Relaxed surfaces of Sc31S30As10 (P-1)

Miller indices refer to the conventional cell with roughly a = 9.9 Å, b = 13.0 Å, c = 12.2 Å, alpha = 100.2°, beta = 86.7°, gamma = 109.1°. A slab's termination, or an adsorbate's site, needn't be the most stable one. Unless it was free, the lattice is the bulk crystal's, which may come from another functional.

A (-142) slab (40 As, 120 S and 124 Sc atoms), relaxed in r2SCAN+rVV10:
284
Lattice="23.7616 0 0 -5.2999 23.353 0 0 0 23.123" pbc="T T F"
S 7.337 8.397 6.745
S 13.593 22.446 6.825
S 20.921 2.401 7.224
S 1.021 13.277 7.236
S 3.502 16.329 7.24
S 19.101 17.836 7.217
S 10.43 1.117 7.337
S 12.709 3.883 7.262
As 5.235 0.534 7.425
As 7.601 3.478 7.395
As -0.645 5.26 7.424
As 1.693 8.206 7.435
As 19.715 12.812 7.445
As 11.485 14.537 7.388
S 16.77 15.119 7.356
As 13.924 17.484 7.361
As 5.681 19.252 7.408
S 23.491 0.074 7.538
S 2.312 3.033 7.515
As 17.325 9.915 7.486
S 8.633 16.852 7.538
As 8.032 22.146 7.454
S 15.543 1.879 7.644
Sc -0.355 2.564 7.611
S 17.908 4.742 7.59
S 4.674 5.702 7.623
Sc 7.284 6.179 7.633
S 20.244 7.538 7.593
Sc 9.483 8.946 7.643
S 11.98 9.411 7.552
S 9.236 11.649 7.627
S 14.455 12.323 7.579
S 6.249 14.075 7.6
S 0.487 18.694 7.557
S 10.969 19.686 7.609
Sc 13.6 20.195 7.627
S -2.332 20.774 7.603
S 2.825 21.495 7.567
Sc 7.882 0.845 7.699
Sc 4.932 3.135 7.66
Sc 2.046 5.608 7.656
S 9.873 6.306 7.744
S 15.078 6.816 7.669
Sc 17.543 7.269 7.737
Sc -0.87 7.872 7.732
Sc 19.926 10.179 7.738
S -1.212 10.517 7.693
Sc 1.459 10.819 7.734
S 3.875 11.379 7.659
Sc 11.82 11.871 7.673
Sc 17.034 12.535 7.747
Sc 14.2 14.861 7.699
S -1.872 15.706 7.711
Sc 5.949 16.591 7.7
Sc 11.289 17.177 7.686
Sc -2.201 18.301 7.721
Sc 8.351 19.587 7.661
S 16.181 20.297 7.66
Sc 0.138 21.252 7.679
Sc 15.656 23.25 7.709
Sc 13.064 1.426 7.778
Sc 10.277 3.746 7.815
Sc 15.146 4.295 7.779
Sc 20.508 4.777 7.755
Sc -1.392 13.195 7.831
Sc 8.856 14.187 7.754
Sc 19.314 15.431 7.836
Sc 16.601 17.777 7.762
Sc 3.079 18.749 7.755
Sc 5.452 21.927 7.755
Sc 3.439 13.828 7.869
Sc 18.412 23.288 10.021
Sc 5.199 0.541 10.13
Sc 15.691 1.605 10.135
Sc 2.276 2.841 10.095
Sc 14.911 6.957 10.12
S 9.491 8.991 10.148
Sc 12.089 9.245 10.107
Sc 4.057 11.047 10.142
S 13.566 20.078 10.138
Sc 16.153 20.39 10.131
Sc -2.504 20.916 10.091
S 13.144 1.35 10.204
As -0.394 2.594 10.201
S 4.92 3.207 10.23
Sc 7.566 3.492 10.228
Sc 17.935 4.484 10.181
Sc -0.637 5.233 10.231
Sc 4.691 5.989 10.178
S 7.226 6.077 10.16
S -0.907 7.87 10.243
Sc 17.279 9.89 10.204
S 1.418 10.743 10.216
Sc 9.111 11.519 10.205
Sc 14.445 12.221 10.173
Sc 6.248 13.949 10.193
Sc 11.535 14.599 10.236
Sc 8.619 16.884 10.234
S 11.244 17.203 10.187
S 16.448 17.843 10.224
S -2.134 18.351 10.176
Sc 0.475 18.497 10.197
Sc 5.683 19.214 10.214
As 8.358 19.534 10.243
Sc 11.019 19.915 10.223
Sc 2.83 21.586 10.218
Sc 8.083 22.249 10.217
S 15.83 22.935 10.216
S 2.581 0.217 10.265
As 7.897 0.855 10.283
S 18.178 2.047 10.321
S 10.102 3.859 10.281
S 15.302 4.337 10.296
S 20.529 4.953 10.259
As 2.042 5.527 10.25
Sc 9.783 6.43 10.264
S 12.38 6.717 10.34
As 17.588 7.23 10.332
Sc 20.256 7.552 10.296
Sc 1.766 8.207 10.285
S 4.302 8.473 10.333
S 14.703 9.563 10.332
As 19.979 10.2 10.333
S 6.594 11.406 10.292
As 11.784 11.93 10.257
S 17.044 12.484 10.285
Sc 19.621 12.894 10.308
S -1.519 13.109 10.325
S 3.686 13.63 10.317
S 8.906 14.232 10.262
As 14.22 14.866 10.266
S 19.39 15.367 10.262
Sc -1.876 15.802 10.326
As 5.928 16.592 10.265
Sc 13.882 17.507 10.287
S 3.079 18.951 10.253
S 18.724 20.744 10.267
As 0.163 21.236 10.269
S 5.431 21.814 10.28
Sc -1.116 10.483 10.382
S 0.639 16.031 10.351
S 10.639 22.41 10.37
Sc 15.728 23.018 12.741
S 5.208 0.584 12.791
S 15.61 1.675 12.79
Sc 18.146 1.941 12.838
Sc -0.344 2.595 12.827
As 2.324 2.918 12.791
S 7.531 3.43 12.783
S 4.61 5.811 12.827
S 9.81 6.288 12.842
S 1.734 8.101 12.802
As 12.015 9.293 12.84
S 3.973 11.09 12.753
S 9.181 11.687 12.843
Sc 0.729 15.993 12.836
S 13.973 17.47 12.772
Sc 16.488 17.698 12.797
S 10.926 19.871 12.806
S 16.131 20.392 12.797
Sc 18.752 20.606 12.815
S -2.432 21.017 12.838
S 8.018 22.094 12.831
As 18.394 23.301 12.79
Sc 2.633 0.258 12.919
S 20.819 2.278 12.88
Sc 10.129 3.718 12.859
Sc 15.221 4.158 12.945
As 17.87 4.621 12.873
Sc 20.549 4.914 12.892
S -0.618 5.195 12.864
Sc 1.977 5.664 12.942
Sc 12.346 6.656 12.895
S 14.992 6.941 12.893
As 20.306 7.554 12.922
S 6.768 8.798 12.919
S 17.33 9.931 12.858
S -1.218 10.565 12.907
Sc 6.529 11.251 12.906
Sc 11.782 11.915 12.905
As 14.448 12.265 12.854
S 19.649 12.757 12.856
Sc 3.593 13.586 12.9
As 6.254 13.967 12.879
Sc 8.929 14.286 12.909
S 11.533 14.55 12.87
Sc 14.136 15.003 12.926
S 16.746 15.15 12.947
S -1.836 15.657 12.899
S 3.368 16.298 12.936
Sc 5.993 16.616 12.889
As 8.684 16.908 12.858
S 18.983 18.133 12.861
As 0.392 18.634 12.857
Sc 3.076 18.901 12.887
S 5.705 19.269 12.861
Sc 8.364 19.551 12.93
Sc 0.167 21.279 12.95
As 2.828 21.57 12.866
Sc 5.501 21.982 12.918
S 13.194 22.758 12.907
Sc 7.822 0.902 13.016
S 10.421 1.157 12.975
Sc 5.001 3.191 13.003
S 12.686 4.071 12.963
Sc 17.636 7.306 13.028
Sc 4.221 8.542 12.988
Sc 14.713 9.606 12.993
Sc 17.115 12.584 13.032
Sc -1.541 13.11 12.992
S 1.046 13.422 12.985
Sc 10.554 22.453 12.981
Sc 19.962 10.213 13.102
Sc 4.766 5.852 15.344
Sc 9.635 6.401 15.308
Sc 6.848 8.722 15.345
Sc 19.06 18.069 15.287
Sc 11.173 19.672 15.254
Sc 16.004 20.306 15.292
Sc 20.782 2.276 15.391
Sc 2.369 2.879 15.386
S 10.039 3.841 15.379
Sc -0.596 5.37 15.368
Sc 12.03 9.302 15.424
Sc -1.044 10.251 15.414
Sc 9.16 11.573 15.367
Sc 14.474 12.248 15.444
Sc 11.533 14.751 15.368
Sc 16.813 15.2 15.402
Sc -1.989 15.724 15.361
Sc 3.322 16.324 15.437
Sc 8.663 16.909 15.423
S 16.484 17.794 15.412
Sc 0.412 18.64 15.424
Sc 5.756 19.314 15.368
Sc -2.422 20.965 15.376
Sc 2.792 21.629 15.45
Sc 13.153 22.681 15.388
S 15.824 22.984 15.429
Sc 18.447 23.322 15.385
Sc 10.429 1.201 15.48
S -0.332 2.61 15.53
S 4.834 3.331 15.454
Sc 12.628 3.969 15.49
S 15.238 4.446 15.5
Sc 17.866 4.539 15.467
S 2.004 5.406 15.533
Sc 14.98 7.012 15.463
Sc 20.267 7.584 15.512
S 4.369 8.268 15.479
S 16.944 12.726 15.52
S -1.569 13.203 15.463
Sc 1.011 13.306 15.496
S 3.643 13.814 15.514
Sc 6.261 13.914 15.461
S 8.362 19.425 15.523
S 0.157 21.178 15.544
S 5.376 21.851 15.496
S 10.737 22.122 15.464
As 2.587 0.233 15.637
S 7.931 0.737 15.571
S 17.599 7.115 15.608
S 20.182 10.073 15.584
S 11.787 12.006 15.556
S 14.124 14.807 15.566
S 5.979 16.649 15.585
As 18.219 1.941 15.688
As 20.557 4.887 15.699
As 12.311 6.669 15.728
As 14.676 9.613 15.698
As 6.58 11.355 15.669
As 8.931 14.248 15.715
As 3.127 18.963 15.735
As 18.658 20.688 15.678
S 9.482 9.031 15.786
As 0.688 16.016 15.762
S -2.158 18.381 15.767
S 7.202 6.264 15.861
S -1.009 7.747 15.899
S 19.272 15.664 15.906
S 11.11 17.171 15.883
S 13.591 20.223 15.887
S 1.019 11.055 16.298
S 12.575 1.751 16.378

A (11-1) slab (20 As, 60 S and 62 Sc atoms), relaxed in r2SCAN+rVV10:
142
Lattice="16.2777 0 0 5.4841 15.3254 0 0 0 25.9326" pbc="T T F"
S 14.715 5.738 7.536
S 12.536 8.836 7.468
S 8.233 14.972 7.476
S 16.826 2.707 7.619
S 10.374 11.899 7.607
As 3.553 4.77 7.734
As 13.343 13.981 7.694
Sc 14.896 8.192 7.937
Sc 12.758 11.313 7.946
Sc 2.943 2.124 7.961
Sc 17.137 5.135 7.989
Sc 10.628 14.344 7.966
As 17.57 7.828 8.138
As 15.443 10.844 8.136
As 5.612 1.681 8.155
Sc 5.951 4.263 8.649
Sc 8.088 1.063 8.684
Sc 3.8 7.206 8.686
Sc 17.99 10.372 8.703
Sc 15.688 13.4 8.674
S 8.59 3.598 8.835
S 18.246 13.009 8.835
S 10.761 0.701 8.918
S 6.336 6.856 8.891
S 4.265 9.762 8.893
Sc 13.314 0.121 9.389
Sc 11.066 3.285 9.393
Sc 6.789 9.377 9.383
S 13.665 2.758 9.602
S 11.637 5.761 9.594
S 9.348 9.041 9.624
S 7.332 11.921 9.643
S 21.321 15.158 9.626
Sc 7.594 14.515 9.841
Sc 14.132 5.335 9.938
Sc 11.828 8.388 9.852
Sc 9.852 11.551 10.034
Sc 16.358 2.321 10.072
S 2.563 1.704 10.403
S 16.625 4.915 10.437
S 14.519 7.929 10.411
S 12.369 10.899 10.383
S 10.108 14.116 10.41
Sc 5.042 1.275 10.843
Sc 14.819 10.521 10.832
Sc 17.068 7.371 10.86
S 5.568 3.884 11.116
S 17.475 10.025 11.147
S 7.671 0.87 11.165
S 3.36 7.011 11.165
S 15.359 13.072 11.158
Sc 8.139 3.481 11.422
Sc 5.988 6.479 11.437
Sc 17.974 12.646 11.434
Sc 10.226 0.337 11.536
Sc 3.829 9.608 11.501
As 8.569 6.049 11.763
As 20.526 12.192 11.788
As 10.725 2.959 11.889
As 6.416 9.084 11.886
As 18.34 15.238 11.881
Sc 11.192 5.669 12.162
Sc 9.116 8.644 12.176
Sc 6.853 11.742 12.155
Sc 21.014 14.838 12.183
Sc 13.428 2.524 12.252
S 11.518 8.102 12.344
S 15.813 1.985 12.495
S 13.655 5.04 12.542
S 7.173 14.229 12.524
S 9.334 11.181 12.594
S 14.585 10.271 13.338
S 4.78 1.086 13.39
S 2.621 4.141 13.438
S 16.745 7.222 13.408
S 12.4 13.349 13.589
Sc 5.006 3.602 13.681
Sc 2.905 6.614 13.749
Sc 7.242 0.457 13.771
Sc 17.065 9.709 13.778
Sc 14.803 12.807 13.757
As 7.709 3.167 14.044
As 17.502 12.367 14.047
As 5.578 6.213 14.052
As 3.392 9.26 14.145
As 9.865 0.077 14.169
Sc 8.208 5.789 14.397
Sc 20.09 11.843 14.432
Sc 10.295 2.645 14.511
Sc 5.944 8.805 14.499
Sc 17.93 14.973 14.495
S 12.866 2.242 14.817
S 10.763 5.256 14.768
S 8.56 8.38 14.775
S 6.443 11.427 14.785
S 20.559 14.441 14.767
Sc 13.392 4.851 15.09
Sc 9.1 10.93 15.1
Sc 6.85 14.081 15.072
S 1.809 1.211 15.495
S 15.871 4.422 15.53
S 13.81 7.335 15.523
S 11.55 10.552 15.55
S 9.399 13.523 15.521
Sc 2.076 3.805 15.861
Sc 14.066 9.9 15.899
Sc 4.302 0.791 15.995
Sc 16.324 6.936 16.091
Sc 12.09 13.064 16.081
S 6.797 0.365 16.338
S 4.77 3.368 16.331
S 2.597 6.293 16.307
S 16.587 9.531 16.289
S 14.57 12.41 16.308
Sc 7.368 2.841 16.54
Sc 5.12 6.005 16.544
Sc 17.129 12.074 16.55
S 7.673 5.425 17.015
S 19.654 11.69 17.04
S 17.582 14.595 17.042
S 9.844 2.528 17.097
S 5.672 8.443 17.097
Sc 10.346 5.063 17.248
Sc 5.928 11.079 17.23
Sc 20.118 14.246 17.246
Sc 12.484 1.863 17.284
Sc 8.23 8.052 17.259
As 12.822 4.445 17.778
As 8.475 10.607 17.796
As 6.348 13.624 17.795
Sc 1.297 0.991 17.944
Sc 15.491 4.002 17.972
Sc 13.29 7.107 17.966
Sc 11.16 10.139 17.986
Sc 9.022 13.259 17.995
As 14.881 1.356 18.199
As 10.575 7.47 18.239
S 1.608 3.419 18.314
S 13.544 9.553 18.325
S 3.719 0.388 18.397
S 15.685 6.48 18.456
S 11.383 12.615 18.465

A (3-23) slab (40 As, 120 S and 124 Sc atoms), relaxed in r2SCAN+rVV10:
284
Lattice="15.302 0 0 6.4954 36.2729 0 0 0 23.1" pbc="T T F"
S 15.083 8.859 6.674
S 1.271 1.98 7.105
S 13.144 16.622 7.14
S 15.085 24.94 7.212
S 9.542 31.145 7.205
As 12.3 4.851 7.318
S 16.85 17.766 7.257
S 7.778 23.223 7.343
S 11.262 24.084 7.284
S 6.012 30.368 7.305
As 16.815 33.073 7.34
As 8.587 4.02 7.42
As 10.437 12.299 7.413
As 18.59 25.922 7.395
As 6.942 26.776 7.433
As 20.504 33.931 7.357
S 9.476 0.366 7.5
S 4.074 6.9 7.547
S 7.814 7.762 7.541
As 6.803 11.326 7.469
As 5.044 18.728 7.481
As 8.676 19.609 7.465
S 14.099 28.661 7.538
S 17.69 29.423 7.535
S 12.385 35.832 7.508
S 13.102 1.271 7.634
Sc 7.159 1.805 7.641
Sc 10.839 2.669 7.632
S 4.912 2.925 7.585
Sc 9.963 6.294 7.626
Sc 13.655 7.195 7.594
Sc 1.835 8.109 7.641
S 11.335 8.442 7.606
Sc 5.418 9.045 7.636
Sc 9.151 10.013 7.618
S 3.172 10.239 7.632
S 17.499 14.366 7.641
S 5.99 15.144 7.561
S 12.341 20.832 7.554
S 15.898 21.469 7.605
S 4.167 22.264 7.57
S 13.226 32.14 7.567
Sc 3.537 0.868 7.68
S 15.828 5.707 7.729
S 14.113 13.392 7.724
Sc 8.178 13.583 7.661
Sc 11.948 14.61 7.656
S 9.487 15.823 7.67
Sc 3.589 16.378 7.675
Sc 7.378 17.314 7.697
Sc 17.946 19.859 7.747
Sc 17.173 23.643 7.72
Sc 5.576 24.512 7.717
S 10.44 27.751 7.67
Sc 11.752 29.99 7.728
Sc 15.429 30.825 7.703
Sc 19.115 31.682 7.68
Sc 14.528 34.397 7.733
S 8.722 34.857 7.658
Sc 18.221 35.282 7.689
Sc 6.548 36.187 7.731
Sc 14.619 3.528 7.758
Sc 15.233 15.69 7.835
Sc 6.495 20.968 7.787
Sc 10.051 21.873 7.765
Sc 13.471 23.025 7.822
Sc 9.231 25.385 7.824
Sc 16.213 27.096 7.752
Sc 19.992 28.157 7.771
Sc 8.25 29.075 7.82
Sc 7.497 32.538 7.772
Sc 4.087 6.694 10.029
Sc 3.107 10.486 10.048
Sc 12.284 20.397 9.994
S 3.588 0.859 10.133
Sc 4.859 3.134 10.088
Sc 8.584 4.084 10.115
S 9.99 6.311 10.135
S 13.59 7.157 10.12
Sc 7.736 7.649 10.14
Sc 6.795 11.347 10.115
Sc 10.537 12.242 10.124
Sc 14.051 13.109 10.139
Sc 17.543 14.081 10.091
Sc 5.88 14.977 10.122
Sc 9.484 0.364 10.206
As 7.202 1.789 10.221
As 10.871 2.661 10.224
S 6.328 5.373 10.245
Sc 15.815 5.825 10.239
S 1.843 8.093 10.232
Sc 11.496 8.659 10.206
As 9.117 9.94 10.24
S 11.77 14.476 10.192
Sc 9.718 15.945 10.171
Sc 5.026 18.628 10.23
Sc 8.768 19.61 10.206
Sc 15.772 21.308 10.172
S 10.099 21.693 10.192
Sc 4.169 22.298 10.224
Sc 18.579 25.869 10.236
S 16.33 27.238 10.244
Sc 14 28.509 10.2
S 8.245 28.998 10.231
Sc 17.73 29.466 10.21
S 11.846 29.977 10.165
As 19.176 31.669 10.231
Sc 13.133 32.198 10.187
S 7.462 32.698 10.214
Sc 16.868 33.102 10.218
S 14.578 34.41 10.238
S 18.242 35.323 10.188
Sc 12.295 35.761 10.172
S 6.508 36.194 10.199
Sc 13.147 1.259 10.313
S 14.457 3.566 10.256
S 2.752 4.53 10.288
Sc 12.24 4.97 10.303
As 5.431 9.05 10.258
S 12.683 10.9 10.312
S 16.312 11.828 10.347
S 4.538 12.688 10.318
S 8.187 13.638 10.264
As 3.623 16.395 10.293
As 7.342 17.249 10.303
S 10.909 18.185 10.326
S 14.468 19.176 10.333
S 18.11 20.041 10.27
S 6.392 20.865 10.315
S 13.577 22.669 10.27
As 17.135 23.651 10.276
As 5.627 24.496 10.272
S 9.177 25.523 10.284
S 12.644 26.453 10.32
Sc 6.958 26.845 10.281
Sc 10.473 27.782 10.286
S 19.952 28.1 10.267
As 15.436 30.835 10.253
S 10.983 33.583 10.254
Sc 20.503 33.953 10.31
Sc 8.778 34.913 10.263
S 15.323 15.365 10.359
S 11.371 8.674 12.741
As 9.559 0.389 12.824
S 13.116 1.37 12.83
S 4.999 3.174 12.785
S 8.584 3.998 12.83
S 12.225 4.863 12.767
S 15.784 5.854 12.774
As 4.049 6.79 12.797
As 7.768 7.645 12.807
S 3.204 10.401 12.836
S 6.853 11.352 12.782
S 10.381 12.211 12.753
S 14.011 13.14 12.788
As 5.96 14.989 12.842
Sc 14.453 19.069 12.797
S 8.639 19.509 12.812
S 12.236 20.473 12.844
Sc 13.546 22.78 12.787
Sc 9.109 25.4 12.837
Sc 12.686 26.359 12.79
S 6.903 26.729 12.846
As 17.752 29.477 12.847
S 13.237 32.212 12.833
Sc 7.413 32.53 12.814
Sc 10.929 33.467 12.819
S 20.544 33.86 12.78
S 8.71 34.789 12.816
As 12.26 35.816 12.828
Sc 7.222 1.742 12.876
S 1.292 2.346 12.908
Sc 10.921 2.731 12.928
Sc 2.623 4.429 12.894
Sc 6.365 5.411 12.87
Sc 1.673 8.094 12.93
S 14.924 9.563 12.908
As 17.576 14.099 12.86
Sc 15.198 15.38 12.894
S 9.548 15.946 12.868
Sc 10.878 18.214 12.861
S 5.064 18.666 12.855
As 15.823 21.378 12.876
As 4.19 22.25 12.879
Sc 17.21 23.675 12.894
S 11.379 24.118 12.901
Sc 5.592 24.551 12.928
S 14.947 24.989 12.912
S 18.61 25.902 12.862
Sc 16.32 27.21 12.882
S 10.425 27.614 12.886
Sc 20.056 28.114 12.913
As 14.013 28.643 12.869
S 6.041 30.335 12.935
Sc 15.458 30.846 12.89
S 9.642 31.314 12.869
Sc 19.188 31.803 12.9
S 16.858 33.074 12.856
Sc 14.609 34.443 12.864
Sc 5.511 9.062 12.978
Sc 9.15 9.959 13.009
Sc 12.642 10.93 12.961
Sc 16.156 11.797 12.976
Sc 4.596 12.692 12.985
Sc 3.655 16.391 12.96
S 13.103 16.882 12.98
S 16.703 17.728 12.965
Sc 18.11 19.955 12.985
Sc 6.533 20.905 13.012
S 7.803 23.18 12.967
Sc 14.409 3.643 13.106
Sc 8.285 13.553 13.052
Sc 7.304 17.345 13.071
Sc 13.223 1.014 15.278
Sc 1.34 2.166 15.335
Sc 4.897 3.071 15.313
Sc 11.461 8.349 15.265
Sc 12.074 20.511 15.342
Sc 10.39 27.774 15.328
Sc 9.637 31.238 15.28
Sc 13.197 32.155 15.329
Sc 16.976 33.216 15.348
Sc 8.656 34.927 15.276
Sc 9.52 0.396 15.38
Sc 8.748 4.18 15.353
Sc 4.013 6.726 15.403
Sc 7.802 7.662 15.425
S 1.904 8.216 15.431
Sc 14.745 9.429 15.444
Sc 3.213 10.456 15.439
S 12.58 10.647 15.376
S 10.865 18.332 15.371
Sc 7.854 23.171 15.42
Sc 11.339 24.125 15.369
Sc 14.967 25.03 15.411
S 9.165 25.455 15.442
Sc 18.661 25.915 15.367
Sc 14.073 28.63 15.42
Sc 17.76 29.487 15.397
Sc 6.134 30.322 15.372
S 7.447 32.561 15.43
Sc 12.31 35.8 15.383
S 7.224 1.775 15.53
S 10.796 2.57 15.495
S 14.352 3.207 15.546
S 5.401 8.895 15.539
S 9.194 9.673 15.459
S 8.22 13.8 15.468
Sc 17.542 14.026 15.482
Sc 5.973 14.995 15.464
S 15.359 15.597 15.494
Sc 9.556 15.931 15.459
Sc 13.038 16.844 15.506
Sc 16.73 17.745 15.474
S 6.479 21.114 15.515
Sc 15.854 21.371 15.468
Sc 4.232 22.234 15.459
S 13.592 22.768 15.466
S 19.963 28.172 15.533
As 2.715 4.431 15.635
As 6.348 5.311 15.619
As 4.588 12.714 15.631
S 3.577 16.277 15.559
S 7.317 17.139 15.553
S 17.217 23.673 15.6
S 5.501 24.48 15.592
S 15.498 30.889 15.565
S 19.09 31.651 15.563
As 16.257 11.74 15.687
As 18.106 20.019 15.68
As 12.684 26.381 15.743
As 10.945 33.536 15.667
As 14.598 34.39 15.705
S 3.613 0.816 15.758
S 9.844 6.273 15.843
As 14.393 19.188 15.782
As 16.374 27.239 15.76
S 11.875 29.944 15.795
S 6.625 36.228 15.816
S 8.345 29.167 15.895
S 18.104 35.372 15.888
S 13.549 7.417 15.96
S 10.121 22.059 15.995
S 11.61 15.18 16.426

A (11-2) slab (30 As, 90 S and 93 Sc atoms), relaxed in r2SCAN+rVV10:
213
Lattice="17.1077 0 0 2.0631 18.631 0 0 0 28.4207" pbc="T T F"
S 15.88 9.562 7.117
S 16.686 17.012 7.09
S 15.343 2.092 7.639
S 15.727 5.796 7.637
S 16.586 13.264 7.639
Sc 13.519 0.335 7.899
Sc 14.339 7.919 7.899
Sc 14.761 11.527 7.905
As 12.957 13.642 7.945
Sc 15.17 15.342 7.899
As 11.721 2.457 7.97
Sc 13.894 4.111 7.961
As 12.147 6.205 7.953
As 12.507 9.953 8.032
As 13.339 17.41 8.034
Sc 9.655 0.809 8.493
Sc 10.167 4.527 8.542
Sc 10.567 8.272 8.512
Sc 10.902 12.026 8.52
Sc 11.368 15.705 8.526
S 8.099 3.001 8.708
S 8.402 6.611 8.729
S 8.885 10.206 8.718
S 9.327 14.148 8.74
S 9.722 17.692 8.71
S 4.398 3.45 9.028
S 5.174 10.554 9.001
S 4.891 6.988 9.124
S 5.661 14.595 9.087
S 6.041 18.049 9.092
Sc 7.677 16.117 9.242
Sc 6.45 4.877 9.274
Sc 6.856 8.739 9.253
Sc 4.189 16.501 9.747
Sc 3.006 5.334 9.818
S 1.401 7.304 9.826
Sc 3.312 9.071 9.771
Sc 4.069 12.753 9.818
S 0.699 0.08 9.852
Sc 2.849 1.539 9.858
S 0.963 3.675 9.879
S 1.93 11.238 9.863
S 2.314 14.69 9.854
Sc 16.039 1.921 10.006
Sc 16.431 5.808 10.003
Sc 17.304 13.174 9.98
S 13.856 0.411 10.444
S 14.656 7.762 10.444
S 15.095 11.584 10.448
S 15.492 15.221 10.445
S 14.319 4.076 10.464
Sc 12.204 2.438 10.733
Sc 12.61 6.136 10.736
Sc 13.069 9.912 10.72
Sc 13.44 13.591 10.708
Sc 13.919 17.317 10.686
As 10.163 0.754 11.038
As 10.588 4.486 11.125
As 10.995 8.232 11.062
As 11.404 11.941 11.088
As 11.818 15.692 11.085
Sc 10.039 17.813 11.308
Sc 8.425 2.796 11.351
Sc 8.927 6.548 11.391
Sc 9.254 10.372 11.358
Sc 9.672 13.959 11.357
S 7.345 8.61 11.624
S 8.181 16.071 11.646
S 6.555 1.172 11.661
S 6.97 4.899 11.662
S 7.836 12.35 11.76
S 3.634 9.02 12.155
S 4.486 16.476 12.22
S 2.868 1.586 12.259
S 3.268 5.317 12.251
S 4.135 12.76 12.277
Sc 2.52 14.82 12.435
Sc 1.357 3.586 12.511
Sc 1.723 7.416 12.479
Sc 2.167 11.043 12.462
Sc 2.993 18.571 12.467
As 16.317 1.99 12.715
As 16.736 5.689 12.703
As 17.14 9.455 12.672
As 17.559 13.14 12.704
As 17.989 16.892 12.678
Sc 14.29 0.297 13.035
Sc 15.118 7.794 13.036
Sc 15.472 11.483 13.037
Sc 15.946 15.242 13.049
Sc 14.631 4.05 13.094
S 12.633 2.323 13.324
S 13.063 6.169 13.328
S 13.451 9.789 13.313
S 13.888 13.625 13.317
S 14.236 17.305 13.338
Sc 10.514 0.802 13.674
Sc 11.337 8.191 13.688
Sc 12.171 15.581 13.7
S 8.881 2.73 13.882
S 9.302 6.617 13.906
S 9.694 10.138 13.888
S 10.161 14.064 13.904
S 10.59 17.692 13.876
Sc 6.826 1.169 14.17
Sc 7.456 4.845 14.238
Sc 7.667 8.594 14.182
Sc 8.593 16.035 14.21
Sc 8.298 12.271 14.251
S 5.429 3.301 14.532
S 5.821 6.823 14.515
S 6.243 10.709 14.539
S 6.596 14.379 14.545
S 7.025 18.007 14.517
Sc 3.786 5.249 14.733
Sc 4.609 12.638 14.747
Sc 5.015 16.489 14.721
S 1.672 3.651 15.108
S 2.06 7.271 15.093
S 2.49 11.117 15.097
S 2.951 14.766 15.082
S 3.299 18.446 15.104
Sc 17.6 9.39 15.326
Sc 16.759 1.957 15.384
Sc 17.113 5.646 15.385
Sc 17.941 13.143 15.386
Sc 18.348 16.829 15.372
As 14.672 0.3 15.716
As 15.091 3.985 15.749
As 15.495 7.75 15.717
As 15.914 11.45 15.706
As 16.305 15.178 15.743
Sc 13.4 6.024 15.942
Sc 13.766 9.854 15.91
Sc 12.956 2.396 15.959
Sc 14.193 13.5 15.953
Sc 14.667 17.251 15.986
S 10.988 0.68 16.144
S 11.856 8.123 16.17
S 12.255 11.854 16.162
S 12.7 15.595 16.2
S 11.489 4.42 16.266
S 7.287 1.09 16.661
S 7.778 4.83 16.796
S 8.153 8.541 16.758
S 8.569 12.268 16.76
S 9.005 16 16.775
Sc 6.196 6.891 17.03
Sc 5.87 3.068 17.063
Sc 6.698 10.644 17.069
Sc 7.148 14.258 17.113
Sc 7.515 18.112 17.064
As 3.719 1.499 17.332
As 4.536 8.954 17.295
As 5.368 16.378 17.335
As 4.129 5.208 17.359
As 4.96 12.685 17.383
Sc 2.054 3.528 17.7
Sc 2.514 7.304 17.684
Sc 2.92 11.002 17.687
Sc 3.267 14.754 17.735
Sc 3.747 18.48 17.713
S 17.136 1.855 17.973
S 17.575 5.678 17.977
S 17.912 9.363 17.956
S 18.375 13.029 17.976
S 18.802 16.85 17.976
Sc 14.927 0.265 18.44
Sc 15.8 7.632 18.418
Sc 16.192 11.519 18.414
S 14.16 9.764 18.542
Sc 11.055 0.687 18.603
S 13.194 2.202 18.558
Sc 11.811 4.369 18.65
S 13.723 6.136 18.595
Sc 12.117 8.105 18.602
Sc 12.274 11.9 18.562
S 14.424 13.36 18.569
S 14.873 17.38 18.567
Sc 12.998 15.569 18.674
Sc 8.673 8.563 19.146
Sc 8.267 4.701 19.168
Sc 9.509 15.954 19.178
S 10.232 6.451 19.296
S 11.145 14.022 19.329
S 11.526 17.476 19.333
S 9.949 2.886 19.419
S 10.725 9.989 19.392
S 6.239 3.234 19.703
S 6.721 6.829 19.692
S 7.025 10.438 19.713
S 7.465 14.379 19.711
S 7.859 17.922 19.68
Sc 4.221 1.414 19.901
Sc 4.556 5.168 19.909
Sc 4.957 8.912 19.879
Sc 5.468 12.631 19.928
Sc 5.819 16.365 19.894
As 2.616 3.487 20.389
As 3.847 14.66 20.386
Sc 0.363 1.913 20.515
Sc 0.784 5.521 20.522
As 2.976 7.235 20.468
Sc 1.229 9.329 20.46
As 3.402 10.983 20.451
Sc 1.605 13.105 20.522
Sc 2.017 16.728 20.522
As 4.229 18.428 20.476
S 15.646 0.176 20.782
S 16.504 7.644 20.784
S 16.888 11.348 20.782
S 16.351 3.878 21.304
S 17.608 15.059 21.331
